Relaxed structures: KYOS

The amount of Cl in KYOS was varied, by putting it in place of one O atom in cells of 32 and 16 atoms. In each cell the atoms and the lattice relaxed.

KYOS (Pmm2), relaxed in PBE (CP2K):
{"group": "Pmm2", "cell": {"a": 3.779, "b": 4.338, "c": 6.685}, "sites": [["K", "1d", 0.5, 0.5, 0.4497], ["O", "1c", 0.5, 0, 0.187], ["S", "1b", 0, 0.5, 0.8069], ["Y", "1a", 0, 0, 0.0266]]}

Cl substituting for O in KYOS (Pmm2), 12.5% Cl, relaxed in PBEsol (VASP):
{"group": "Fmm2", "cell": {"a": 15.302, "b": 17.04, "c": 13.374}, "sites": [["Cl", "4a", 0, 0, 0.0097], ["K", "8c", 0, 0.1197, 0.4015], ["K", "8c", 0, 0.1536, 0.8826], ["K", "16e", 0.2491, 0.1247, 0.4023], ["O", "4a", 0, 0, 0.5313], ["O", "8b", 0.25, 0.25, 0.0325], ["O", "8c", 0, 0.2451, 0.5338], ["O", "8d", 0.2397, 0, 0.5368], ["S", "16e", 0.1234, 0.1267, 0.2241], ["S", "16e", 0.1301, 0.1258, 0.7219], ["Y", "8d", 0.1182, 0, 0.6146], ["Y", "8d", 0.1484, 0, 0.1244], ["Y", "16e", 0.1254, 0.2495, 0.6082]]}

Cl substituting for O in KYOS (Pmm2), 12.5% Cl, relaxed in PBE (CP2K):
{"group": "Fmm2", "cell": {"a": 15.533, "b": 17.292, "c": 13.616}, "sites": [["Cl", "4a", 0, 0, 0.0106], ["K", "8c", 0, 0.1196, 0.4004], ["K", "8c", 0, 0.1524, 0.8822], ["K", "16e", 0.2496, 0.1248, 0.4011], ["O", "4a", 0, 0, 0.5329], ["O", "8b", 0.25, 0.25, 0.0338], ["O", "8c", 0, 0.2457, 0.535], ["O", "8d", 0.2391, 0, 0.5387], ["S", "16e", 0.1238, 0.1265, 0.2233], ["S", "16e", 0.1294, 0.1261, 0.7207], ["Y", "8d", 0.1178, 0, 0.6155], ["Y", "8d", 0.1495, 0, 0.1252], ["Y", "16e", 0.1254, 0.2498, 0.6086]]}
